Relaxed surfaces of Pb2Ba3O3 (P4/nmm)

Miller indices refer to the conventional cell with roughly a = 3.9 Å, c = 74.2 Å. A slab's termination, or an adsorbate's site, needn't be the most stable one. Unless it was free, the lattice is the bulk crystal's, which may come from another functional.

A (001) slab (18 Ba, 18 O and 12 Pb atoms), relaxed in RPBE with the first 42 atoms held:
48
Lattice="3.97 0 0 0 3.97 0 0 0 90.0936" pbc="T T F"
Pb 2.978 2.978 12.034
Pb 0.993 0.993 14.215
Pb 2.978 2.978 16.337
Pb 0.993 0.993 18.498
Pb 2.978 2.978 20.665
Pb 0.993 0.993 22.826
Pb 2.978 2.978 24.948
Pb 0.993 0.993 27.129
Pb 2.978 2.978 29.221
Pb 0.993 0.993 31.263
Ba 2.978 2.978 34.06
O 0.993 0.993 34.206
O 2.978 2.978 36.806
Ba 0.993 0.993 36.866
Ba 2.978 2.978 39.722
O 0.993 0.993 39.751
Ba 0.993 0.993 42.543
O 2.978 2.978 42.528
O 0.993 0.993 45.389
Ba 2.978 2.978 45.382
Ba 0.993 0.993 48.211
O 2.978 2.978 48.207
O 0.993 0.993 51.047
Ba 2.978 2.978 51.045
Ba 0.993 0.993 53.877
O 2.978 2.978 53.876
O 0.993 0.993 56.711
Ba 2.978 2.978 56.711
Ba 0.993 0.993 59.543
O 2.978 2.978 59.542
O 0.993 0.993 62.377
Ba 2.978 2.978 62.376
Ba 0.993 0.993 65.208
O 2.978 2.978 65.206
O 0.993 0.993 68.047
Ba 2.978 2.978 68.043
Ba 0.993 0.993 70.872
O 2.978 2.978 70.864
O 0.993 0.993 73.726
Ba 2.978 2.978 73.711
Ba 0.993 0.993 76.531
O 2.978 2.978 76.502
Pb 2.978 2.978 7.943
Pb 0.993 0.993 9.889
Ba 2.978 2.978 79.422
O 0.993 0.993 79.516
O 2.978 2.978 82.027
Ba 0.993 0.993 82.173

A (001) slab with H added as an adsorbate (36 Ba, 1 H, 36 O and 24 Pb atoms), relaxed in RPBE with the first 92 atoms held:
97
Lattice="3.97 3.97 0 -3.97 3.97 0 0 0 90.0936" pbc="T T F"
Ba 0.993 0.993 6.671
Ba 0.993 4.963 6.671
O -0.993 2.978 6.817
O 2.978 2.978 6.817
O 0.993 0.993 9.327
O 0.993 4.963 9.327
Ba -0.993 2.978 9.422
Ba 2.978 2.978 9.422
Ba 0.993 0.993 12.312
O -0.993 2.978 12.341
O 2.978 2.978 12.341
Ba 0.993 4.963 12.312
O 0.993 0.993 15.118
Ba -0.993 2.978 15.133
Ba 2.978 2.978 15.133
O 0.993 4.963 15.118
Ba 0.993 0.993 17.972
O -0.993 2.978 17.979
O 2.978 2.978 17.979
Ba 0.993 4.963 17.972
O 0.993 0.993 20.797
Ba -0.993 2.978 20.801
Ba 2.978 2.978 20.801
O 0.993 4.963 20.797
Ba 0.993 0.993 23.636
O -0.993 2.978 23.638
O 2.978 2.978 23.638
Ba 0.993 4.963 23.636
O 0.993 0.993 26.466
Ba -0.993 2.978 26.467
Ba 2.978 2.978 26.467
O 0.993 4.963 26.466
Ba 0.993 0.993 29.301
O -0.993 2.978 29.302
O 2.978 2.978 29.302
Ba 0.993 4.963 29.301
O 0.993 0.993 32.132
Ba -0.993 2.978 32.133
Ba 2.978 2.978 32.133
O 0.993 4.963 32.132
Ba 0.993 0.993 34.967
O -0.993 2.978 34.968
O 2.978 2.978 34.968
Ba 0.993 4.963 34.967
O 0.993 0.993 37.796
Ba -0.993 2.978 37.798
Ba 2.978 2.978 37.798
O 0.993 4.963 37.796
Ba 0.993 0.993 40.633
O -0.993 2.978 40.637
O 2.978 2.978 40.637
Ba 0.993 4.963 40.633
O 0.993 0.993 43.454
Ba -0.993 2.978 43.462
Ba 2.978 2.978 43.462
O 0.993 4.963 43.454
Ba 0.993 0.993 46.301
O -0.993 2.978 46.316
O 2.978 2.978 46.316
Ba 0.993 4.963 46.301
O 0.993 0.993 49.093
Ba -0.993 2.978 49.122
Ba 2.978 2.978 49.122
O 0.993 4.963 49.093
Ba 0.993 0.993 51.977
O -0.993 2.978 52.037
O 2.978 2.978 52.037
Ba 0.993 4.963 51.977
O 0.993 0.993 54.638
O 0.993 4.963 54.638
Ba -0.993 2.978 54.784
Ba 2.978 2.978 54.784
Pb 0.993 0.993 57.581
Pb 0.993 4.963 57.581
Pb -0.993 2.978 59.622
Pb 2.978 2.978 59.622
Pb 0.993 0.993 61.714
Pb 0.993 4.963 61.714
Pb -0.993 2.978 63.895
Pb 2.978 2.978 63.895
Pb 0.993 0.993 66.018
Pb 0.993 4.963 66.018
Pb -0.993 2.978 68.178
Pb 2.978 2.978 68.178
Pb 0.993 0.993 70.346
Pb 0.993 4.963 70.346
Pb -0.993 2.978 72.506
Pb 2.978 2.978 72.506
Pb 0.993 0.993 74.629
Pb 0.993 4.963 74.629
Pb -0.993 2.978 76.81
Pb 2.978 2.978 76.81
Pb 0.792 0.869 79.039
Pb 1.193 5.086 79.039
Pb -0.829 2.765 81.276
Pb 2.814 3.19 81.276
H -0.993 0.993 82.399

A (001) slab with H added as an adsorbate (36 Ba, 1 H, 36 O and 24 Pb atoms), relaxed in RPBE with the first 92 atoms held:
97
Lattice="3.97 3.97 0 -3.97 3.97 0 0 0 90.0936" pbc="T T F"
Ba 0.993 0.993 6.671
Ba 0.993 4.963 6.671
O -0.993 2.978 6.817
O 2.978 2.978 6.817
O 0.993 0.993 9.327
O 0.993 4.963 9.327
Ba -0.993 2.978 9.422
Ba 2.978 2.978 9.422
Ba 0.993 0.993 12.312
O -0.993 2.978 12.341
O 2.978 2.978 12.341
Ba 0.993 4.963 12.312
O 0.993 0.993 15.118
Ba -0.993 2.978 15.133
Ba 2.978 2.978 15.133
O 0.993 4.963 15.118
Ba 0.993 0.993 17.972
O -0.993 2.978 17.979
O 2.978 2.978 17.979
Ba 0.993 4.963 17.972
O 0.993 0.993 20.797
Ba -0.993 2.978 20.801
Ba 2.978 2.978 20.801
O 0.993 4.963 20.797
Ba 0.993 0.993 23.636
O -0.993 2.978 23.638
O 2.978 2.978 23.638
Ba 0.993 4.963 23.636
O 0.993 0.993 26.466
Ba -0.993 2.978 26.467
Ba 2.978 2.978 26.467
O 0.993 4.963 26.466
Ba 0.993 0.993 29.301
O -0.993 2.978 29.302
O 2.978 2.978 29.302
Ba 0.993 4.963 29.301
O 0.993 0.993 32.132
Ba -0.993 2.978 32.133
Ba 2.978 2.978 32.133
O 0.993 4.963 32.132
Ba 0.993 0.993 34.967
O -0.993 2.978 34.968
O 2.978 2.978 34.968
Ba 0.993 4.963 34.967
O 0.993 0.993 37.796
Ba -0.993 2.978 37.798
Ba 2.978 2.978 37.798
O 0.993 4.963 37.796
Ba 0.993 0.993 40.633
O -0.993 2.978 40.637
O 2.978 2.978 40.637
Ba 0.993 4.963 40.633
O 0.993 0.993 43.454
Ba -0.993 2.978 43.462
Ba 2.978 2.978 43.462
O 0.993 4.963 43.454
Ba 0.993 0.993 46.301
O -0.993 2.978 46.316
O 2.978 2.978 46.316
Ba 0.993 4.963 46.301
O 0.993 0.993 49.093
Ba -0.993 2.978 49.122
Ba 2.978 2.978 49.122
O 0.993 4.963 49.093
Ba 0.993 0.993 51.977
O -0.993 2.978 52.037
O 2.978 2.978 52.037
Ba 0.993 4.963 51.977
O 0.993 0.993 54.638
O 0.993 4.963 54.638
Ba -0.993 2.978 54.784
Ba 2.978 2.978 54.784
Pb 0.993 0.993 57.581
Pb 0.993 4.963 57.581
Pb -0.993 2.978 59.622
Pb 2.978 2.978 59.622
Pb 0.993 0.993 61.714
Pb 0.993 4.963 61.714
Pb -0.993 2.978 63.895
Pb 2.978 2.978 63.895
Pb 0.993 0.993 66.018
Pb 0.993 4.963 66.018
Pb -0.993 2.978 68.178
Pb 2.978 2.978 68.178
Pb 0.993 0.993 70.346
Pb 0.993 4.963 70.346
Pb -0.993 2.978 72.506
Pb 2.978 2.978 72.506
Pb 0.993 0.993 74.629
Pb 0.993 4.963 74.629
Pb -0.993 2.978 76.81
Pb 2.978 2.978 76.81
Pb 0.814 1.171 79.14
Pb 1.2 4.755 79.108
Pb -1.174 3.159 81.125
Pb -0.824 6.779 81.111
H 2.681 3.274 82.88

A (001) slab (36 Ba, 36 O and 24 Pb atoms), relaxed in RPBE with the first 92 atoms held:
96
Lattice="3.97 3.97 0 -3.97 3.97 0 0 0 90.0936" pbc="T T F"
Ba 0.993 0.993 6.671
Ba 0.993 4.963 6.671
O -0.993 2.978 6.817
O 2.978 2.978 6.817
O 0.993 0.993 9.327
O 0.993 4.963 9.327
Ba -0.993 2.978 9.422
Ba 2.978 2.978 9.422
Ba 0.993 0.993 12.312
O -0.993 2.978 12.341
O 2.978 2.978 12.341
Ba 0.993 4.963 12.312
O 0.993 0.993 15.118
Ba -0.993 2.978 15.133
Ba 2.978 2.978 15.133
O 0.993 4.963 15.118
Ba 0.993 0.993 17.972
O -0.993 2.978 17.979
O 2.978 2.978 17.979
Ba 0.993 4.963 17.972
O 0.993 0.993 20.797
Ba -0.993 2.978 20.801
Ba 2.978 2.978 20.801
O 0.993 4.963 20.797
Ba 0.993 0.993 23.636
O -0.993 2.978 23.638
O 2.978 2.978 23.638
Ba 0.993 4.963 23.636
O 0.993 0.993 26.466
Ba -0.993 2.978 26.467
Ba 2.978 2.978 26.467
O 0.993 4.963 26.466
Ba 0.993 0.993 29.301
O -0.993 2.978 29.302
O 2.978 2.978 29.302
Ba 0.993 4.963 29.301
O 0.993 0.993 32.132
Ba -0.993 2.978 32.133
Ba 2.978 2.978 32.133
O 0.993 4.963 32.132
Ba 0.993 0.993 34.967
O -0.993 2.978 34.968
O 2.978 2.978 34.968
Ba 0.993 4.963 34.967
O 0.993 0.993 37.796
Ba -0.993 2.978 37.798
Ba 2.978 2.978 37.798
O 0.993 4.963 37.796
Ba 0.993 0.993 40.633
O -0.993 2.978 40.637
O 2.978 2.978 40.637
Ba 0.993 4.963 40.633
O 0.993 0.993 43.454
Ba -0.993 2.978 43.462
Ba 2.978 2.978 43.462
O 0.993 4.963 43.454
Ba 0.993 0.993 46.301
O -0.993 2.978 46.316
O 2.978 2.978 46.316
Ba 0.993 4.963 46.301
O 0.993 0.993 49.093
Ba -0.993 2.978 49.122
Ba 2.978 2.978 49.122
O 0.993 4.963 49.093
Ba 0.993 0.993 51.977
O -0.993 2.978 52.037
O 2.978 2.978 52.037
Ba 0.993 4.963 51.977
O 0.993 0.993 54.638
O 0.993 4.963 54.638
Ba -0.993 2.978 54.784
Ba 2.978 2.978 54.784
Pb 0.993 0.993 57.581
Pb 0.993 4.963 57.581
Pb -0.993 2.978 59.622
Pb 2.978 2.978 59.622
Pb 0.993 0.993 61.714
Pb 0.993 4.963 61.714
Pb -0.993 2.978 63.895
Pb 2.978 2.978 63.895
Pb 0.993 0.993 66.018
Pb 0.993 4.963 66.018
Pb -0.993 2.978 68.178
Pb 2.978 2.978 68.178
Pb 0.993 0.993 70.346
Pb 0.993 4.963 70.346
Pb -0.993 2.978 72.506
Pb 2.978 2.978 72.506
Pb 0.993 0.993 74.629
Pb 0.993 4.963 74.629
Pb -0.993 2.978 76.81
Pb 2.978 2.978 76.81
Pb -2.876 4.852 79.063
Pb 0.891 5.073 79.063
Pb -0.816 2.803 81.071
Pb 2.801 3.152 81.071
